Relaxed structures from a DFT study of 3-hexyne adsorbed on TiN(111), with a full layer of NH in the places of the next N

They can include metastable forms and reference structures, such as a clean host or a free molecule. Learned potentials proposed many of the starting structures, and made any amorphous part.

A slab (C6H29N76O19Ti76), relaxed in r2SCAN+rVV10 with the first 76 atoms held:
206
Lattice="13.0203 0 0 -6.5102 11.2759 0 0 0 34" pbc="T T F"
O 1.713 0.198 5
O 6.853 0.791 5
O 11.992 1.385 5
O 4.112 1.978 5
O 9.251 2.572 5
O 1.371 3.165 5
O 6.51 3.759 5
O -1.371 4.352 5
O 3.769 4.946 5
O 8.909 5.539 5
O 1.028 6.133 5
O 6.168 6.726 5
O -1.713 7.319 5
O 3.426 7.913 5
O -4.454 8.506 5
O 0.685 9.1 5
O 5.825 9.693 5
O -2.056 10.287 5
O 3.084 10.88 5
Ti 3.426 0.396 5.95
Ti 8.566 0.989 5.95
Ti 0.685 1.583 5.95
Ti 5.825 2.176 5.95
Ti 10.964 2.769 5.95
Ti 3.084 3.363 5.95
Ti 8.223 3.957 5.95
Ti 0.343 4.55 5.95
Ti 5.482 5.143 5.95
Ti -2.398 5.737 5.95
Ti 2.741 6.33 5.95
Ti 7.881 6.924 5.95
Ti 0 7.517 5.95
Ti 5.14 8.111 5.95
Ti -2.741 8.704 5.95
Ti 2.398 9.298 5.95
Ti -5.482 9.891 5.95
Ti -0.343 10.485 5.95
Ti 4.797 11.078 5.95
N 0 0 7.17
N 5.14 0.594 7.17
N 10.279 1.187 7.17
N 2.398 1.78 7.17
N 7.538 2.374 7.17
N -0.343 2.967 7.17
N 4.797 3.561 7.17
N 9.937 4.154 7.17
N 2.056 4.748 7.17
N 7.195 5.341 7.17
N -0.685 5.935 7.17
N 4.454 6.528 7.17
N -3.426 7.122 7.17
N 1.713 7.715 7.17
N 6.853 8.309 7.17
N -1.028 8.902 7.17
N 4.112 9.495 7.17
N -3.769 10.089 7.17
N 1.371 10.682 7.17
Ti 1.713 0.198 8.389
Ti 6.853 0.791 8.389
Ti 11.992 1.385 8.389
Ti 4.112 1.978 8.389
Ti 9.251 2.572 8.389
Ti 1.371 3.165 8.389
Ti 6.51 3.759 8.389
Ti -1.371 4.352 8.389
Ti 3.769 4.946 8.389
Ti 8.909 5.539 8.389
Ti 1.028 6.133 8.389
Ti 6.168 6.726 8.389
Ti -1.713 7.319 8.389
Ti 3.426 7.913 8.389
Ti -4.454 8.506 8.389
Ti 0.685 9.1 8.389
Ti 5.825 9.693 8.389
Ti -2.056 10.287 8.389
Ti 3.084 10.88 8.389
N 3.428 0.396 9.61
N 8.567 0.989 9.61
N 0.686 1.583 9.609
N 5.825 2.176 9.609
N 10.964 2.77 9.609
N 3.085 3.363 9.61
N 8.225 3.957 9.61
N 0.343 4.55 9.609
N 5.482 5.143 9.61
N -2.398 5.737 9.61
N 2.743 6.331 9.61
N 7.882 6.924 9.61
N 0.001 7.518 9.61
N 5.14 8.111 9.609
N -2.74 8.704 9.61
N 2.4 9.298 9.609
N -5.481 9.891 9.609
N -0.342 10.485 9.609
N 4.797 11.079 9.609
Ti 5.142 0.593 10.834
Ti 10.281 1.188 10.833
Ti 2.403 1.781 10.828
Ti 7.538 2.374 10.828
Ti -0.344 2.968 10.831
Ti 4.798 3.561 10.837
Ti 9.941 4.155 10.836
Ti 2.061 4.749 10.829
Ti 7.198 5.342 10.828
Ti -0.685 5.936 10.831
Ti 4.456 6.529 10.833
Ti -3.424 7.122 10.833
Ti 1.716 7.716 10.83
Ti 6.855 8.308 10.831
Ti -1.026 8.902 10.831
Ti 4.114 9.497 10.83
Ti -3.767 10.09 10.831
Ti 1.371 10.682 10.831
Ti -6.509 11.274 10.83
N 1.715 0.197 12.046
N 6.853 0.792 12.05
N 1.376 3.165 12.043
N 6.512 3.759 12.048
N 1.031 6.134 12.046
N 6.17 6.726 12.048
N 0.687 9.101 12.05
N 5.826 9.694 12.05
N 3.085 10.879 12.05
N 11.99 1.385 12.051
N 4.11 1.979 12.055
N 9.254 2.571 12.051
N -1.373 4.352 12.055
N 3.766 4.945 12.056
N 8.91 5.54 12.052
N -1.714 7.319 12.052
N 3.426 7.912 12.052
N -4.453 8.507 12.051
N -2.055 10.286 12.051
Ti 3.427 0.398 13.283
Ti 8.565 0.99 13.277
Ti 0.684 1.579 13.265
Ti 5.826 2.174 13.281
Ti 10.971 2.769 13.302
Ti 3.082 3.364 13.302
Ti 8.219 3.956 13.275
Ti 0.339 4.551 13.264
Ti 5.484 5.146 13.276
Ti -2.394 5.737 13.296
Ti 2.742 6.327 13.295
Ti 7.883 6.923 13.284
Ti 0.002 7.521 13.275
Ti 5.142 8.115 13.278
Ti -2.739 8.706 13.284
Ti 2.4 9.297 13.284
Ti -5.48 9.89 13.283
Ti -0.341 10.485 13.284
Ti 4.799 11.079 13.284
N -0.335 2.966 14.344
N 0.004 0.001 14.351
N 5.141 0.593 14.354
N 10.277 1.185 14.355
N 2.392 1.78 14.357
N 7.539 2.374 14.354
N 4.803 3.561 14.353
N 9.933 4.153 14.358
N 2.05 4.747 14.354
N 7.195 5.34 14.355
N -0.679 5.936 14.352
N 4.46 6.531 14.351
N -3.426 7.122 14.359
N 1.712 7.713 14.357
N 6.854 8.308 14.354
N -1.026 8.902 14.354
N 4.113 9.496 14.355
N -3.769 10.09 14.356
N 1.372 10.683 14.354
H -0.191 2.969 15.348
H 0.015 0.009 15.366
H 5.141 0.59 15.369
H 10.243 1.164 15.368
H 2.322 1.733 15.368
H 7.541 2.366 15.369
H 4.862 3.587 15.365
H 9.868 4.134 15.37
H 1.922 4.727 15.361
H 7.198 5.342 15.37
H -0.602 5.971 15.363
H 4.501 6.546 15.363
H -3.423 7.128 15.373
H 1.708 7.713 15.372
H 6.856 8.31 15.368
H -1.019 8.896 15.368
H 4.117 9.491 15.369
H -3.766 10.088 15.37
H 1.375 10.68 15.368
H -1.455 4.445 16.627
H 3.253 3.125 16.71
H 11.488 1.958 16.949
H 3.32 5.628 16.903
C 2.937 3.625 17.634
C 1.487 3.737 17.635
C 0.289 3.882 17.62
C -1.161 3.995 17.583
C 11.161 2.639 17.736
H 10.078 2.757 17.661
H 4.716 4.87 17.683
C 3.631 4.988 17.73
H -1.496 4.68 18.369
H 3.257 2.984 18.462
H 11.396 2.187 18.7
H 3.376 5.489 18.664

A slab (C6H29N76O19Ti76), relaxed in r2SCAN+rVV10 with the first 76 atoms held:
206
Lattice="13.0203 0 0 -6.5102 11.2759 0 0 0 34" pbc="T T F"
O 1.713 0.198 5
O 6.853 0.791 5
O 11.992 1.385 5
O 4.112 1.978 5
O 9.251 2.572 5
O 1.371 3.165 5
O 6.51 3.759 5
O -1.371 4.352 5
O 3.769 4.946 5
O 8.909 5.539 5
O 1.028 6.133 5
O 6.168 6.726 5
O -1.713 7.319 5
O 3.426 7.913 5
O -4.454 8.506 5
O 0.685 9.1 5
O 5.825 9.693 5
O -2.056 10.287 5
O 3.084 10.88 5
Ti 3.426 0.396 5.95
Ti 8.566 0.989 5.95
Ti 0.685 1.583 5.95
Ti 5.825 2.176 5.95
Ti 10.964 2.769 5.95
Ti 3.084 3.363 5.95
Ti 8.223 3.957 5.95
Ti 0.343 4.55 5.95
Ti 5.482 5.143 5.95
Ti -2.398 5.737 5.95
Ti 2.741 6.33 5.95
Ti 7.881 6.924 5.95
Ti 0 7.517 5.95
Ti 5.14 8.111 5.95
Ti -2.741 8.704 5.95
Ti 2.398 9.298 5.95
Ti -5.482 9.891 5.95
Ti -0.343 10.485 5.95
Ti 4.797 11.078 5.95
N 0 0 7.17
N 5.14 0.594 7.17
N 10.279 1.187 7.17
N 2.398 1.78 7.17
N 7.538 2.374 7.17
N -0.343 2.967 7.17
N 4.797 3.561 7.17
N 9.937 4.154 7.17
N 2.056 4.748 7.17
N 7.195 5.341 7.17
N -0.685 5.935 7.17
N 4.454 6.528 7.17
N -3.426 7.122 7.17
N 1.713 7.715 7.17
N 6.853 8.309 7.17
N -1.028 8.902 7.17
N 4.112 9.495 7.17
N -3.769 10.089 7.17
N 1.371 10.682 7.17
Ti 1.713 0.198 8.389
Ti 6.853 0.791 8.389
Ti 11.992 1.385 8.389
Ti 4.112 1.978 8.389
Ti 9.251 2.572 8.389
Ti 1.371 3.165 8.389
Ti 6.51 3.759 8.389
Ti -1.371 4.352 8.389
Ti 3.769 4.946 8.389
Ti 8.909 5.539 8.389
Ti 1.028 6.133 8.389
Ti 6.168 6.726 8.389
Ti -1.713 7.319 8.389
Ti 3.426 7.913 8.389
Ti -4.454 8.506 8.389
Ti 0.685 9.1 8.389
Ti 5.825 9.693 8.389
Ti -2.056 10.287 8.389
Ti 3.084 10.88 8.389
N 3.43 0.396 9.611
N 8.565 0.988 9.609
N 0.686 1.588 9.608
N 5.824 2.175 9.609
N 10.962 2.771 9.611
N 3.089 3.364 9.611
N 8.221 3.96 9.611
N 0.346 4.547 9.608
N 5.485 5.146 9.611
N -2.401 5.736 9.612
N 2.742 6.332 9.61
N 7.876 6.931 9.613
N 0.001 7.513 9.611
N 5.138 8.115 9.611
N -2.744 8.701 9.611
N 2.399 9.297 9.609
N -5.482 9.897 9.612
N -0.342 10.478 9.614
N 4.796 11.082 9.612
Ti 0.002 0.019 10.835
Ti 5.146 0.592 10.838
Ti 10.271 1.193 10.835
Ti 2.401 1.782 10.829
Ti 7.546 2.375 10.828
Ti -0.35 2.968 10.848
Ti 4.806 3.563 10.839
Ti 9.928 4.154 10.836
Ti 2.064 4.75 10.83
Ti 7.202 5.354 10.844
Ti -0.681 5.917 10.835
Ti 4.456 6.53 10.827
Ti -3.438 7.113 10.839
Ti 1.715 7.717 10.832
Ti 6.844 8.327 10.846
Ti -1.034 8.884 10.839
Ti 4.102 9.505 10.84
Ti -3.764 10.09 10.83
Ti 1.381 10.678 10.843
N 6.847 0.794 12.047
N 6.503 3.757 12.048
N 5.829 9.703 12.05
N 1.715 0.198 12.053
N 11.99 1.393 12.055
N 4.106 1.978 12.05
N 9.248 2.573 12.058
N 1.372 3.165 12.053
N -1.372 4.347 12.054
N 3.767 4.949 12.051
N 8.916 5.529 12.071
N 1.034 6.133 12.05
N 6.168 6.729 12.056
N -1.709 7.309 12.051
N 3.427 7.921 12.055
N -4.452 8.502 12.056
N 0.692 9.1 12.054
N -2.06 10.282 12.051
N 3.089 10.893 12.071
Ti 8.5 1.004 13.242
Ti 10.998 2.776 13.209
Ti 8.155 3.929 13.238
Ti -2.337 5.795 13.22
Ti 4.87 11.033 13.21
Ti 3.427 0.391 13.279
Ti 0.694 1.585 13.293
Ti 5.807 2.173 13.3
Ti 3.083 3.363 13.284
Ti 0.356 4.55 13.284
Ti 5.471 5.155 13.277
Ti 2.748 6.336 13.28
Ti 7.887 6.911 13.297
Ti 0.021 7.525 13.287
Ti 5.147 8.107 13.276
Ti -2.741 8.706 13.279
Ti 2.405 9.316 13.306
Ti -5.466 9.886 13.289
Ti -0.353 10.475 13.269
N 7.495 2.368 14.349
N -0.353 2.969 14.337
N -0.673 5.935 14.35
N 1.362 10.695 14.348
N 0.006 0.002 14.36
N 5.133 0.585 14.357
N 2.4 1.78 14.359
N 4.787 3.566 14.357
N 2.058 4.754 14.357
N 7.192 5.332 14.357
N 4.455 6.538 14.364
N -3.417 7.081 14.376
N 1.722 7.725 14.365
N 6.857 8.306 14.361
N -1.027 8.898 14.356
N 4.117 9.538 14.376
N -3.763 10.079 14.365
N 10.182 1.292 14.649
N 9.849 4.034 14.651
H 10.251 0.301 14.925
H 9.612 5.002 14.914
H -0.443 2.97 15.35
H 5.147 0.582 15.371
H 2.412 1.783 15.373
H 7.646 2.38 15.355
H 4.807 3.573 15.371
H 2.069 4.75 15.372
H 7.126 5.306 15.37
H -0.63 5.934 15.362
H 4.452 6.529 15.378
H -3.389 7.24 15.378
H 1.726 7.705 15.38
H 6.858 8.304 15.376
H -1.019 8.906 15.37
H 4.216 9.388 15.376
H -3.757 10.106 15.379
H 1.255 10.732 15.354
H -6.495 11.257 15.374
C 10.141 1.996 15.877
C 9.928 3.336 15.878
H -2.069 5.866 16.707
H 2.713 10.674 16.695
H 11.348 0.646 16.961
H 8.768 4.729 16.961
C 10.402 1.184 17.114
C 9.686 4.147 17.12
C 9.317 0.163 17.469
C -2.205 5.114 17.486
H 8.345 0.651 17.582
H -1.259 4.58 17.608
H 10.574 1.845 17.964
H 9.477 3.491 17.965
H -2.426 5.638 18.419
H 3.045 10.93 18.405

A slab (C6H29N76O19Ti76), relaxed in r2SCAN+rVV10 with the first 76 atoms held:
206
Lattice="13.0203 0 0 -6.5102 11.2759 0 0 0 34" pbc="T T F"
O 1.713 0.198 5
O 6.853 0.791 5
O 11.992 1.385 5
O 4.112 1.978 5
O 9.251 2.572 5
O 1.371 3.165 5
O 6.51 3.759 5
O -1.371 4.352 5
O 3.769 4.946 5
O 8.909 5.539 5
O 1.028 6.133 5
O 6.168 6.726 5
O -1.713 7.319 5
O 3.426 7.913 5
O -4.454 8.506 5
O 0.685 9.1 5
O 5.825 9.693 5
O -2.056 10.287 5
O 3.084 10.88 5
Ti 3.426 0.396 5.95
Ti 8.566 0.989 5.95
Ti 0.685 1.583 5.95
Ti 5.825 2.176 5.95
Ti 10.964 2.769 5.95
Ti 3.084 3.363 5.95
Ti 8.223 3.957 5.95
Ti 0.343 4.55 5.95
Ti 5.482 5.143 5.95
Ti -2.398 5.737 5.95
Ti 2.741 6.33 5.95
Ti 7.881 6.924 5.95
Ti 0 7.517 5.95
Ti 5.14 8.111 5.95
Ti -2.741 8.704 5.95
Ti 2.398 9.298 5.95
Ti -5.482 9.891 5.95
Ti -0.343 10.485 5.95
Ti 4.797 11.078 5.95
N 0 0 7.17
N 5.14 0.594 7.17
N 10.279 1.187 7.17
N 2.398 1.78 7.17
N 7.538 2.374 7.17
N -0.343 2.967 7.17
N 4.797 3.561 7.17
N 9.937 4.154 7.17
N 2.056 4.748 7.17
N 7.195 5.341 7.17
N -0.685 5.935 7.17
N 4.454 6.528 7.17
N -3.426 7.122 7.17
N 1.713 7.715 7.17
N 6.853 8.309 7.17
N -1.028 8.902 7.17
N 4.112 9.495 7.17
N -3.769 10.089 7.17
N 1.371 10.682 7.17
Ti 1.713 0.198 8.389
Ti 6.853 0.791 8.389
Ti 11.992 1.385 8.389
Ti 4.112 1.978 8.389
Ti 9.251 2.572 8.389
Ti 1.371 3.165 8.389
Ti 6.51 3.759 8.389
Ti -1.371 4.352 8.389
Ti 3.769 4.946 8.389
Ti 8.909 5.539 8.389
Ti 1.028 6.133 8.389
Ti 6.168 6.726 8.389
Ti -1.713 7.319 8.389
Ti 3.426 7.913 8.389
Ti -4.454 8.506 8.389
Ti 0.685 9.1 8.389
Ti 5.825 9.693 8.389
Ti -2.056 10.287 8.389
Ti 3.084 10.88 8.389
N 3.428 0.397 9.609
N 8.567 0.989 9.61
N 0.686 1.584 9.609
N 5.826 2.176 9.61
N 10.966 2.769 9.61
N 3.085 3.364 9.61
N 8.224 3.957 9.611
N 0.344 4.55 9.609
N 5.484 5.144 9.61
N -2.398 5.737 9.61
N 2.742 6.331 9.609
N 7.882 6.923 9.609
N 0 7.518 9.61
N 5.14 8.111 9.609
N -2.739 8.704 9.609
N 2.399 9.298 9.61
N -5.481 9.891 9.608
N -0.342 10.485 9.61
N 4.797 11.079 9.609
Ti 0 0.004 10.827
Ti 5.143 0.594 10.833
Ti 10.281 1.187 10.836
Ti 2.401 1.782 10.828
Ti 7.541 2.375 10.832
Ti -0.34 2.969 10.835
Ti 4.8 3.562 10.832
Ti 9.94 4.153 10.83
Ti 2.059 4.75 10.832
Ti 7.198 5.342 10.835
Ti -0.682 5.934 10.83
Ti 4.456 6.529 10.831
Ti -3.426 7.123 10.835
Ti 1.715 7.715 10.832
Ti 6.855 8.306 10.828
Ti -1.026 8.902 10.833
Ti 4.113 9.497 10.829
Ti -3.764 10.089 10.828
Ti 1.372 10.683 10.832
N 1.715 0.202 12.041
N 4.112 1.979 12.05
N -1.37 4.353 12.05
N 3.426 7.913 12.049
N -4.451 8.502 12.049
N 5.821 9.695 12.041
N 6.854 0.792 12.052
N 11.994 1.383 12.055
N 9.252 2.573 12.051
N 1.372 3.164 12.051
N 6.511 3.759 12.052
N 3.77 4.946 12.051
N 8.908 5.541 12.053
N 1.029 6.133 12.051
N 6.171 6.726 12.052
N -1.712 7.321 12.05
N 0.687 9.101 12.051
N -2.055 10.286 12.052
N 3.086 10.88 12.054
Ti -5.479 9.887 13.247
Ti 3.428 0.396 13.279
Ti 8.565 0.989 13.282
Ti 0.686 1.58 13.29
Ti 5.827 2.178 13.285
Ti 10.966 2.77 13.281
Ti 3.083 3.362 13.281
Ti 8.226 3.958 13.284
Ti 0.344 4.553 13.281
Ti 5.481 5.144 13.283
Ti -2.396 5.736 13.276
Ti 2.742 6.33 13.285
Ti 7.879 6.929 13.304
Ti 0.002 7.518 13.283
Ti 5.141 8.109 13.273
Ti -2.741 8.711 13.292
Ti 2.402 9.3 13.284
Ti -0.342 10.486 13.284
Ti 4.802 11.078 13.297
N 6.851 8.314 14.345
N -3.775 10.093 14.347
N -6.502 11.269 14.344
N 5.14 0.595 14.354
N 10.279 1.188 14.357
N 2.398 1.776 14.358
N 7.54 2.374 14.356
N -0.341 2.97 14.352
N 4.797 3.56 14.355
N 9.939 4.154 14.355
N 2.056 4.748 14.354
N 7.196 5.34 14.36
N -0.685 5.936 14.354
N 4.454 6.529 14.353
N -3.422 7.122 14.355
N 1.715 7.716 14.355
N -1.026 8.902 14.358
N 4.119 9.493 14.359
N 1.371 10.682 14.355
H -6.401 11.156 15.345
H 5.134 0.588 15.368
H 10.259 1.211 15.371
H 2.434 1.776 15.372
H 7.538 2.371 15.37
H -0.342 2.977 15.366
H 4.797 3.561 15.37
H 9.943 4.156 15.37
H 2.062 4.743 15.369
H 7.183 5.325 15.374
H -0.675 5.931 15.369
H 4.47 6.543 15.367
H -3.349 7.104 15.365
H 1.72 7.713 15.37
H 6.793 8.434 15.352
H -1.005 8.899 15.372
H 4.125 9.448 15.373
H -3.872 10.134 15.356
H 1.376 10.679 15.37
H 0.536 1.434 16.849
H 8.14 7.438 16.779
H 5.054 11.18 16.836
H -2.945 9.028 16.869
C -0.085 1.309 17.738
C 8.316 8.039 17.68
C -3.227 8.443 17.746
C 7.403 9.172 17.674
C 6.632 10.101 17.684
C 5.712 11.229 17.713
H -0.816 2.12 17.761
H -2.593 7.554 17.777
H 8.075 7.395 18.532
H 0.555 1.394 18.617
H -3.028 9.04 18.636
H 5.062 11.138 18.59

A slab (C6H29N76O19Ti76), relaxed in r2SCAN+rVV10 with the first 76 atoms held:
206
Lattice="13.0203 0 0 -6.5102 11.2759 0 0 0 34" pbc="T T F"
O 1.713 0.198 5
O 6.853 0.791 5
O 11.992 1.385 5
O 4.112 1.978 5
O 9.251 2.572 5
O 1.371 3.165 5
O 6.51 3.759 5
O -1.371 4.352 5
O 3.769 4.946 5
O 8.909 5.539 5
O 1.028 6.133 5
O 6.168 6.726 5
O -1.713 7.319 5
O 3.426 7.913 5
O -4.454 8.506 5
O 0.685 9.1 5
O 5.825 9.693 5
O -2.056 10.287 5
O 3.084 10.88 5
Ti 3.426 0.396 5.95
Ti 8.566 0.989 5.95
Ti 0.685 1.583 5.95
Ti 5.825 2.176 5.95
Ti 10.964 2.769 5.95
Ti 3.084 3.363 5.95
Ti 8.223 3.957 5.95
Ti 0.343 4.55 5.95
Ti 5.482 5.143 5.95
Ti -2.398 5.737 5.95
Ti 2.741 6.33 5.95
Ti 7.881 6.924 5.95
Ti 0 7.517 5.95
Ti 5.14 8.111 5.95
Ti -2.741 8.704 5.95
Ti 2.398 9.298 5.95
Ti -5.482 9.891 5.95
Ti -0.343 10.485 5.95
Ti 4.797 11.078 5.95
N 0 0 7.17
N 5.14 0.594 7.17
N 10.279 1.187 7.17
N 2.398 1.78 7.17
N 7.538 2.374 7.17
N -0.343 2.967 7.17
N 4.797 3.561 7.17
N 9.937 4.154 7.17
N 2.056 4.748 7.17
N 7.195 5.341 7.17
N -0.685 5.935 7.17
N 4.454 6.528 7.17
N -3.426 7.122 7.17
N 1.713 7.715 7.17
N 6.853 8.309 7.17
N -1.028 8.902 7.17
N 4.112 9.495 7.17
N -3.769 10.089 7.17
N 1.371 10.682 7.17
Ti 1.713 0.198 8.389
Ti 6.853 0.791 8.389
Ti 11.992 1.385 8.389
Ti 4.112 1.978 8.389
Ti 9.251 2.572 8.389
Ti 1.371 3.165 8.389
Ti 6.51 3.759 8.389
Ti -1.371 4.352 8.389
Ti 3.769 4.946 8.389
Ti 8.909 5.539 8.389
Ti 1.028 6.133 8.389
Ti 6.168 6.726 8.389
Ti -1.713 7.319 8.389
Ti 3.426 7.913 8.389
Ti -4.454 8.506 8.389
Ti 0.685 9.1 8.389
Ti 5.825 9.693 8.389
Ti -2.056 10.287 8.389
Ti 3.084 10.88 8.389
N 3.427 0.396 9.61
N 8.566 0.989 9.609
N 0.687 1.582 9.609
N 5.826 2.177 9.61
N 10.965 2.769 9.609
N 3.085 3.363 9.61
N 8.223 3.958 9.609
N 0.344 4.55 9.609
N 5.483 5.143 9.61
N -2.398 5.737 9.61
N 2.742 6.331 9.61
N 7.882 6.924 9.61
N 0.001 7.518 9.61
N 5.141 8.111 9.61
N -2.74 8.703 9.609
N 2.399 9.298 9.61
N -5.482 9.891 9.61
N -0.341 10.484 9.609
N 4.798 11.078 9.61
Ti 0.002 0 10.833
Ti 5.142 0.593 10.828
Ti 10.28 1.186 10.829
Ti 2.399 1.782 10.835
Ti 7.54 2.374 10.832
Ti -0.339 2.964 10.83
Ti 4.799 3.561 10.832
Ti 9.937 4.156 10.829
Ti 2.06 4.746 10.831
Ti 7.196 5.341 10.833
Ti -0.685 5.937 10.83
Ti 4.457 6.529 10.832
Ti -3.424 7.12 10.836
Ti 1.715 7.716 10.829
Ti 6.855 8.309 10.832
Ti -1.026 8.904 10.834
Ti 4.113 9.495 10.832
Ti -3.767 10.087 10.827
Ti 1.374 10.684 10.831
N 6.854 0.792 12.05
N 4.114 1.98 12.049
N 9.25 2.571 12.048
N -1.373 4.354 12.044
N 1.028 6.136 12.045
N -4.455 8.508 12.05
N -2.055 10.287 12.046
N 1.712 0.198 12.051
N 11.995 1.383 12.05
N 1.373 3.162 12.054
N 6.511 3.759 12.052
N 3.77 4.944 12.052
N 8.911 5.538 12.055
N 6.168 6.726 12.052
N -1.711 7.316 12.056
N 3.427 7.914 12.051
N 0.687 9.098 12.051
N 5.826 9.693 12.052
N 3.085 10.88 12.051
Ti 3.433 0.39 13.267
Ti 8.568 0.989 13.285
Ti 0.685 1.587 13.302
Ti 5.826 2.177 13.284
Ti 10.964 2.767 13.266
Ti 3.083 3.365 13.294
Ti 8.225 3.958 13.283
Ti 0.345 4.545 13.261
Ti 5.481 5.143 13.284
Ti -2.395 5.737 13.302
Ti 2.743 6.333 13.278
Ti 7.878 6.923 13.282
Ti -0.002 7.515 13.293
Ti 5.141 8.113 13.284
Ti -2.74 8.705 13.277
Ti 2.398 9.296 13.283
Ti -5.479 9.893 13.284
Ti -0.339 10.488 13.277
Ti 4.798 11.079 13.283
N -0.347 2.97 14.346
N 2.052 4.752 14.348
N -1.027 8.907 14.349
N 0.002 -0.001 14.36
N 5.139 0.592 14.353
N 10.28 1.189 14.352
N 2.405 1.775 14.354
N 7.54 2.374 14.355
N 4.797 3.559 14.36
N 9.942 4.15 14.358
N 7.195 5.341 14.355
N -0.68 5.93 14.351
N 4.454 6.528 14.354
N -3.428 7.125 14.355
N 1.713 7.711 14.359
N 6.854 8.309 14.356
N 4.112 9.495 14.355
N -3.765 10.089 14.354
N 1.371 10.682 14.354
H 5.148 0.585 15.367
H 10.292 1.199 15.366
H 2.49 1.685 15.36
H 7.544 2.37 15.37
H -0.443 3.051 15.354
H 4.803 3.565 15.375
H 9.95 4.083 15.37
H 2.008 4.802 15.359
H 7.2 5.338 15.369
H -0.579 5.817 15.354
H 4.455 6.53 15.369
H -3.446 7.166 15.369
H 1.725 7.706 15.374
H 6.853 8.308 15.37
H -1.043 8.941 15.361
H 4.113 9.496 15.369
H -3.759 10.089 15.368
H 1.374 10.68 15.368
H 6.505 11.274 15.374
H 1.383 2.886 16.489
H -2.457 5.752 16.774
H -0.677 7.523 16.896
H 2.867 4.72 17.368
C 1.293 3.227 17.527
C 0.168 4.145 17.608
C -0.763 4.911 17.652
C -1.849 5.879 17.677
C -1.337 7.322 17.742
H -2.17 8.027 17.706
H 3.429 3.122 17.872
C 2.62 3.847 17.976
H 1.08 2.337 18.129
H -2.506 5.676 18.529
H -0.774 7.493 18.661
H 2.57 4.166 19.017
